Relaxed structures: InOCl on HfSe3

In the stack, the two sheets are strained by up to about 3% to share a cell.

The stack (Cl28Hf20In28O28Se60), relaxed in r2SCAN+rVV10:
164
Lattice="10.8152 0 0 -5.3877 18.6526 0 0 0 29.2356" pbc="T T F"
Se 2.335 0.933 7.003
Se 4.689 0.932 7.001
Se 7.743 0.933 7.003
Se 10.097 0.932 7.001
Se -0.715 4.664 7.001
Se 2.338 4.665 7.004
Se 4.693 4.664 7.001
Se 7.746 4.665 7.004
Se -0.71 8.393 7.003
Se 2.343 8.395 7.002
Se 4.697 8.393 7.003
Se 7.751 8.395 7.002
Se -3.06 12.124 7.004
Se -0.705 12.124 7.004
Se 2.348 12.124 7.004
Se 4.702 12.124 7.004
Se -3.057 15.857 7.005
Se -0.703 15.856 7.003
Se 2.35 15.857 7.005
Se 4.705 15.856 7.003
Hf 3.515 2.798 8.611
Hf 8.922 2.798 8.611
Hf 3.518 6.53 8.612
Hf 8.926 6.53 8.612
Hf -1.885 10.259 8.613
Hf 3.522 10.259 8.613
Hf -1.88 13.99 8.613
Hf 3.527 13.99 8.613
Hf -1.876 17.721 8.613
Hf 3.531 17.721 8.613
Se 0.811 2.797 9.581
Se 6.219 2.797 9.581
Se 0.817 6.532 9.583
Se 6.225 6.532 9.583
Se 0.817 10.259 9.585
Se 6.224 10.259 9.585
Se 0.824 13.99 9.584
Se 6.232 13.99 9.584
Se -4.582 17.72 9.583
Se 0.825 17.72 9.583
Se 3.512 0.935 10.575
Se 8.92 0.935 10.575
Se 3.518 4.663 10.574
Se 8.926 4.663 10.574
Se -1.887 8.394 10.577
Se 3.521 8.394 10.577
Se -1.884 12.125 10.576
Se 3.524 12.125 10.576
Se -1.879 15.854 10.577
Se 3.529 15.854 10.577
Hf 0.803 0.934 11.545
Hf 6.211 0.934 11.545
Hf 0.822 4.663 11.543
Hf 6.23 4.663 11.543
Hf 0.82 8.395 11.548
Hf 6.228 8.395 11.548
Hf 0.819 12.125 11.548
Hf 6.226 12.125 11.548
Hf 0.822 15.854 11.547
Hf 6.23 15.854 11.547
Se -0.375 6.526 13.115
Se 5.033 6.526 13.115
Se 1.999 10.269 13.148
Se 7.407 10.269 13.148
Se -3.39 17.721 13.122
Se 2.017 17.721 13.122
Se -0.365 2.816 13.155
Se 1.991 2.783 13.155
Se 5.043 2.816 13.155
Se 7.398 2.783 13.155
Se 1.981 6.528 13.188
Se 7.388 6.528 13.188
Se -0.356 10.255 13.172
Se 5.052 10.255 13.172
Se -3.411 13.994 13.167
Se -0.358 13.985 13.155
Se 1.996 13.994 13.167
Se 5.05 13.985 13.155
Se -0.338 17.721 13.184
Se 5.07 17.721 13.184
Cl 4.555 1.49 16.615
Cl 9.963 1.49 16.615
Cl 2.245 4.171 16.615
Cl 7.653 4.171 16.615
Cl -0.063 6.836 16.631
Cl 5.345 6.836 16.631
Cl -2.384 9.489 16.62
Cl 3.023 9.489 16.62
Cl 0.711 12.163 16.609
Cl 6.118 12.163 16.609
Cl -1.608 14.833 16.617
Cl 3.8 14.833 16.617
Cl -3.928 17.483 16.631
Cl 1.479 17.483 16.631
In 0.306 0.17 18.43
In 5.714 0.17 18.43
In 3.402 2.833 18.423
In 8.809 2.833 18.423
In 1.089 5.497 18.431
In 6.496 5.497 18.431
In -1.227 8.164 18.432
In 4.18 8.164 18.432
In 1.866 10.829 18.423
In 7.274 10.829 18.423
In -0.449 13.494 18.423
In 4.959 13.494 18.423
In -2.764 16.157 18.431
In 2.644 16.157 18.431
O -1.995 12.161 19.05
O 3.413 12.161 19.05
O 1.856 1.501 19.053
O 7.264 1.501 19.053
O -0.46 4.164 19.051
O 4.947 4.164 19.051
O 2.635 6.829 19.056
O 8.043 6.829 19.056
O 0.319 9.498 19.052
O 5.727 9.498 19.052
O 1.096 14.825 19.053
O 6.504 14.825 19.053
O -1.22 17.49 19.056
O 4.188 17.49 19.056
O 4.559 1.501 19.804
O 9.967 1.501 19.804
O 2.245 4.164 19.803
O 7.653 4.164 19.803
O -0.069 6.83 19.808
O 5.339 6.83 19.808
O -2.385 9.498 19.804
O 3.023 9.498 19.804
O 0.709 12.161 19.799
O 6.116 12.161 19.799
O -1.606 14.824 19.803
O 3.802 14.824 19.803
O -3.922 17.491 19.807
O 1.485 17.491 19.807
In 3.011 0.169 20.433
In 8.419 0.169 20.433
In 0.698 2.832 20.431
In 6.105 2.832 20.431
In 3.791 5.497 20.432
In 9.199 5.497 20.432
In 1.477 8.164 20.43
In 6.884 8.164 20.43
In -0.837 10.829 20.431
In 4.57 10.829 20.431
In -3.153 13.493 20.431
In 2.254 13.493 20.431
In -0.061 16.158 20.431
In 5.346 16.158 20.431
Cl 1.858 1.505 22.238
Cl 7.266 1.505 22.238
Cl -0.457 4.165 22.236
Cl 4.95 4.165 22.236
Cl 2.632 6.831 22.236
Cl 8.04 6.831 22.236
Cl 0.322 9.497 22.235
Cl 5.729 9.497 22.235
Cl -1.994 12.162 22.236
Cl 3.413 12.162 22.236
Cl 1.101 14.829 22.235
Cl 6.509 14.829 22.235
Cl -1.218 17.489 22.238
Cl 4.19 17.489 22.238
